Relaxed surfaces of Ta3Ge2 (P4/mbm)

Miller indices refer to the conventional cell with roughly a = 6.9 Å, c = 3.6 Å. A slab's termination, or an adsorbate's site, needn't be the most stable one. Unless it was free, the lattice is the bulk crystal's, which may come from another functional.

A (211) slab (40 Ge and 60 Ta atoms), relaxed in r2SCAN:
100
Lattice="9.8379 0 0 -4.7196 14.4872 0 0 0 26.4585" pbc="T T F"
Ta 0.362 0.186 7.884
Ge 6.791 6.621 8.136
Ge -0.425 13.842 8.13
Ge 3.108 2.935 8.158
Ge 5.68 10.137 8.166
Ge 7.909 1.512 8.26
Ta -0.474 6.124 8.517
Ge 0.737 8.673 8.51
Ge 4.504 12.326 8.455
Ta 2.174 13.444 8.477
Ge 1.956 5.125 8.594
Ta 0.318 2.893 8.828
Ta 7.541 4.094 8.798
Ta 4.628 5.185 8.79
Ta 2.899 10.215 8.825
Ta 0.292 11.33 8.777
Ta -2.662 12.504 8.762
Ta 5.277 1.703 9.134
Ta -2.003 8.932 9.165
Ta 2.553 0.807 9.72
Ta 5.153 8.059 9.766
Ta 2.285 7.125 10.407
Ta 4.84 14.336 10.474
Ge -1.548 11.041 10.625
Ge 6.911 0.268 10.673
Ge 5.737 3.783 10.653
Ge -0.372 7.485 10.692
Ta 3.014 3.717 10.904
Ta 0.227 4.864 10.891
Ta 7.172 6.122 10.9
Ta 5.564 10.957 10.908
Ta 2.785 12.114 10.871
Ta -0.056 13.338 10.885
Ge 0.848 2.252 11.205
Ge 3.406 9.493 11.173
Ta 7.968 2.601 11.311
Ge 4.477 5.966 11.253
Ta 0.681 9.837 11.289
Ge -2.773 13.198 11.266
Ta 5.095 1.658 12.061
Ta -2.179 8.906 12.054
Ta 2.286 0.729 12.865
Ge 8.296 4.64 12.901
Ta 4.836 7.964 12.864
Ge 1.02 11.876 12.903
Ge 9.412 1.016 13.019
Ge 2.132 8.258 12.978
Ta 5.606 4.509 13.242
Ta 2.758 5.706 13.229
Ta -0.089 6.903 13.217
Ta 5.318 12.95 13.229
Ta 2.456 14.153 13.208
Ta -1.659 11.747 13.251
Ge 5.943 10.396 13.439
Ge 3.385 3.154 13.481
Ta 0.68 3.449 13.595
Ge 7.059 6.773 13.557
Ta 3.231 10.683 13.594
Ge -0.223 14.023 13.555
Ta 7.696 2.506 14.405
Ta 0.422 9.754 14.397
Ta -2.451 8.812 15.148
Ta 4.836 1.575 15.17
Ge 1.04 5.446 15.206
Ge 3.571 12.701 15.192
Ge 2.111 1.919 15.286
Ge 4.669 9.16 15.254
Ta -0.047 0.456 15.55
Ta -1.655 5.29 15.559
Ta 5.29 6.548 15.568
Ta 2.503 7.695 15.555
Ta 0.853 12.562 15.574
Ta -1.987 13.785 15.587
Ge 7.065 0.371 15.834
Ge 5.889 3.928 15.767
Ge -0.22 7.629 15.805
Ge -1.394 11.144 15.786
Ta 5.795 11.563 15.985
Ta 3.232 4.287 16.051
Ta 0.363 3.353 16.692
Ta 2.964 10.605 16.738
Ta 7.52 2.48 17.294
Ta 0.24 9.709 17.325
Ta 2.618 1.197 17.634
Ta 5.198 8.519 17.63
Ta 5.225 0.082 17.682
Ta 0.889 6.228 17.668
Ta -2.024 7.318 17.66
Ta 3.46 13.395 17.696
Ge 4.78 2.739 17.949
Ta 5.991 5.288 17.941
Ge 3.561 6.288 17.864
Ta -1.376 12.455 17.982
Ge -3.706 13.574 18.003
Ge -2.392 9.9 18.199
Ge -0.163 1.276 18.292
Ge -1.275 4.791 18.323
Ge 2.409 8.477 18.301
Ge 1.223 12.058 18.329
Ta 5.155 11.226 18.575

A (211) slab (20 Ge and 30 Ta atoms), relaxed in r2SCAN with the first 17 atoms held:
50
Lattice="7.6824 0 0 -3.2772 9.276 0 0 0 25.6871" pbc="T T F"
Ta 3.208 1.658 10.915
Ta -0.441 4.748 10.92
Ta -0.255 7.841 10.918
Ge 5.232 0.018 11.142
Ge 0.572 2.244 11.228
Ta 2.581 6.653 11.302
Ta 4.405 4.271 12.073
Ta 6.23 1.888 12.845
Ge 0.556 6.297 12.919
Ge 3.578 8.523 13.004
Ta 1.383 0.7 13.229
Ta 1.569 3.793 13.227
Ta -2.08 6.883 13.232
Ge 3.594 2.153 13.454
Ge -1.067 4.38 13.54
Ta 0.942 8.789 13.614
Ta 2.767 6.406 14.385
Ta 7.443 0.254 7.868
Ge 3.908 2.001 8.123
Ge -0.819 4.271 8.151
Ge 3.637 6.949 8.239
Ge 2.285 0.147 8.532
Ta -1.304 6.858 8.505
Ta 1.199 2.611 8.742
Ta 1.307 5.772 8.774
Ta 1.593 8.624 8.78
Ta 4.334 4.425 9.142
Ta 6.084 2.118 9.7
Ta -3.072 9.045 10.471
Ge 2.199 4.157 10.611
Ge 5.146 6.419 10.691
Ta 4.59 4.033 15.164
Ge -1.068 8.442 15.209
Ge 5.181 1.355 15.29
Ta -0.244 2.801 15.552
Ta -0.035 5.942 15.568
Ta 4.007 9.061 15.561
Ge 2.022 4.245 15.759
Ge 4.975 6.521 15.809
Ta 2.574 1.623 16.036
Ta 1.134 8.499 16.698
Ta 2.84 6.27 17.29
Ta 5.717 2.1 17.628
Ta 5.852 4.923 17.683
Ta -1.764 8.019 17.67
Ge 0.609 1.253 17.86
Ta 0.704 3.891 17.937
Ge 3.505 3.597 17.95
Ge 0.319 6.474 18.33
Ge 3.278 8.736 18.29

A (221) slab (24 Ge and 36 Ta atoms), relaxed in r2SCAN:
60
Lattice="9.6365 0 0 4.8182 8.5772 0 0 0 26.8585" pbc="T T F"
Ge 12.131 6.266 7.313
Ta 13.711 8.307 7.888
Ge 1.173 1.491 8.175
Ge 3.711 1.45 8.308
Ta 2.446 3.87 8.367
Ta 9.753 6.053 8.64
Ta 4.834 5.919 8.666
Ge 7.331 4.995 8.789
Ta 7.229 7.637 8.988
Ge 7.136 0.951 9.287
Ta 8.942 2.904 9.564
Ta 5.489 2.984 9.601
Ta 11.981 6.966 10.067
Ta 4.81 0.205 10.434
Ta 9.644 0.199 10.443
Ge 10.75 4.533 10.488
Ge 3.658 4.564 10.543
Ta 2.39 2.12 10.742
Ge 7.234 3.846 11.395
Ta 8.824 5.977 11.438
Ge 7.231 8.171 11.439
Ta 5.627 5.973 11.493
Ta 7.222 1.258 12.041
Ta 4.837 3.137 12.407
Ta 9.618 3.127 12.388
Ge 13.299 7.446 12.443
Ge 10.763 7.449 12.454
Ta 12.02 5.075 12.844
Ge 2.399 2.521 13.318
Ta 0.775 0.333 13.431
Ta 4.043 0.353 13.427
Ge 7.238 6.742 13.541
Ta 7.253 4.188 14.014
Ge 5.974 1.817 14.416
Ge 8.51 1.814 14.405
Ta 4.8 6.126 14.451
Ta 9.655 6.136 14.47
Ta 12.051 8.005 14.818
Ge 2.406 1.092 15.42
Ta 4.01 3.29 15.365
Ta 10.449 3.286 15.42
Ge 12.039 5.417 15.464
Ta 7.247 7.144 16.117
Ge 5.978 4.699 16.315
Ta 4.811 0.487 16.415
Ta 9.645 0.481 16.425
Ge 8.523 4.73 16.37
Ta 7.292 2.297 16.791
Ta 4.148 6.279 17.257
Ta 10.331 6.359 17.294
Ge 12.137 8.312 17.572
Ta 2.407 1.626 17.871
Ge 11.942 4.268 18.069
Ta 9.52 3.21 18.218
Ta 4.802 3.344 18.192
Ta 7.191 5.393 18.492
Ge 5.926 7.813 18.55
Ge 8.463 7.772 18.684
Ta 5.562 0.956 18.97
Ge 7.142 2.997 19.545

A (100) slab (16 Ge and 24 Ta atoms), relaxed in r2SCAN:
40
Lattice="3.548 0 0 0 13.628 0 0 0 28.528" pbc="T T F"
Ta 0 0.158 7.72
Ge 0 11.181 8.007
Ge 0 4.188 8.164
Ta 1.774 2.267 8.825
Ta 1.774 9.393 8.929
Ge 0 7.58 9.548
Ta 1.774 12.566 9.576
Ta 1.774 5.519 9.726
Ge 0 0.95 10.131
Ta 0 10.219 10.824
Ta 0 3.459 10.88
Ge 0 5.983 11.68
Ge 0 12.68 11.755
Ta 1.774 7.943 11.979
Ta 1.774 1.089 12.133
Ta 1.774 4.6 13.089
Ta 1.774 11.359 13.162
Ge 0 9.306 13.323
Ge 0 2.531 13.377
Ta 0 6.82 14.228
Ta 0 13.622 14.3
Ge 0 4.283 15.151
Ge 0 11.136 15.205
Ta 1.774 2.214 15.439
Ta 1.774 9.083 15.366
Ta 1.774 5.725 16.395
Ta 1.774 12.499 16.549
Ge 0 0.831 16.849
Ge 0 7.762 16.773
Ta 0 3.355 17.648
Ta 0 10.223 17.704
Ge 0 5.864 18.397
Ta 1.774 1.295 18.802
Ta 1.774 7.876 18.952
Ge 0 12.862 18.98
Ta 1.774 11.049 19.599
Ta 1.774 4.547 19.703
Ge 0 2.626 20.364
Ge 0 9.261 20.521
Ta 0 6.656 20.808

A (201) slab (20 Ge and 30 Ta atoms), relaxed in r2SCAN:
50
Lattice="6.814 0 0 0 9.8379 0 0 0 26.0493" pbc="T T F"
Ge 4.366 3.148 7.257
Ge 5.855 8.067 7.257
Ta 4.532 0.383 7.975
Ta 5.689 5.302 7.975
Ge 2.435 1.936 8.346
Ta 6.762 2.725 8.34
Ge 0.972 6.855 8.346
Ta 3.459 7.644 8.34
Ta 2.186 4.572 8.632
Ta 1.221 9.491 8.632
Ge 5.975 0.838 9.961
Ge 4.246 5.757 9.961
Ta 4.47 3.014 10.177
Ta 5.751 7.933 10.177
Ta 3.416 0.229 10.536
Ta 6.805 5.147 10.536
Ta 1.219 2.264 10.955
Ta 2.188 7.183 10.955
Ge 2.49 4.5 11.243
Ge 0.917 9.419 11.243
Ge 5.922 3.372 12.347
Ge 4.299 8.291 12.347
Ta 5.674 0.67 12.634
Ta 4.547 5.589 12.634
Ta 3.407 2.758 13.025
Ta 0 7.677 13.025
Ta 1.14 4.847 13.415
Ta 2.267 9.766 13.415
Ge 0.892 2.145 13.702
Ge 2.515 7.064 13.702
Ge 4.324 1.017 14.806
Ge 5.897 5.936 14.806
Ta 5.595 3.253 15.094
Ta 4.626 8.172 15.094
Ta 0.009 0.369 15.514
Ta 3.398 5.288 15.514
Ta 2.344 2.503 15.872
Ta 1.063 7.422 15.872
Ge 0.839 4.678 16.089
Ge 2.568 9.597 16.089
Ta 4.628 0.945 17.418
Ta 5.593 5.864 17.418
Ta 0.052 2.792 17.71
Ge 4.379 3.581 17.703
Ta 3.355 7.711 17.71
Ge 5.842 8.5 17.703
Ta 1.125 0.215 18.074
Ta 2.282 5.134 18.074
Ge 2.448 2.369 18.792
Ge 0.959 7.288 18.792

A (111) slab (16 Ge and 24 Ta atoms), relaxed in r2SCAN:
40
Lattice="7.6824 0 0 1.6386 7.5056 0 0 0 26.3279" pbc="T T F"
Ge 5.259 2.708 7.412
Ge 3.758 6.205 8.005
Ta 4.162 0.445 8.127
Ge 8.288 3.581 8.933
Ta 5.935 4.829 8.907
Ta 3.347 3.682 9.02
Ta 1.385 1.042 9.106
Ta 8.987 6.249 9.064
Ta 6.318 1.926 9.777
Ge 6.828 6.937 10.284
Ge 3.635 1.479 10.39
Ta 4.178 6.501 10.771
Ge 2.119 4.791 11.05
Ta 4.42 3.582 11.724
Ta 7.216 4.79 11.729
Ta 9.064 7.281 11.735
Ta 1.577 2.287 11.755
Ge 6.648 2.248 12.361
Ta 4.632 0.601 12.711
Ge 1.966 0.118 13.169
Ge 5.205 5.657 13.159
Ta 2.54 5.174 13.617
Ge 8.206 3.527 13.967
Ta 7.638 0.985 14.599
Ta 2.751 2.193 14.604
Ta 5.594 3.488 14.573
Ta 7.428 5.999 14.592
Ge 5.052 0.984 15.278
Ta 4.632 6.779 15.557
Ge 3.537 4.297 15.938
Ge 1.983 6.344 16.044
Ta 0.853 3.849 16.55
Ta 5.787 4.733 17.222
Ta 3.825 2.093 17.308
Ta 7.506 7.031 17.264
Ta 1.237 0.946 17.421
Ge 6.566 2.194 17.395
Ta 3.009 5.33 18.201
Ge 5.052 7.076 18.322
Ge 1.913 3.067 18.916
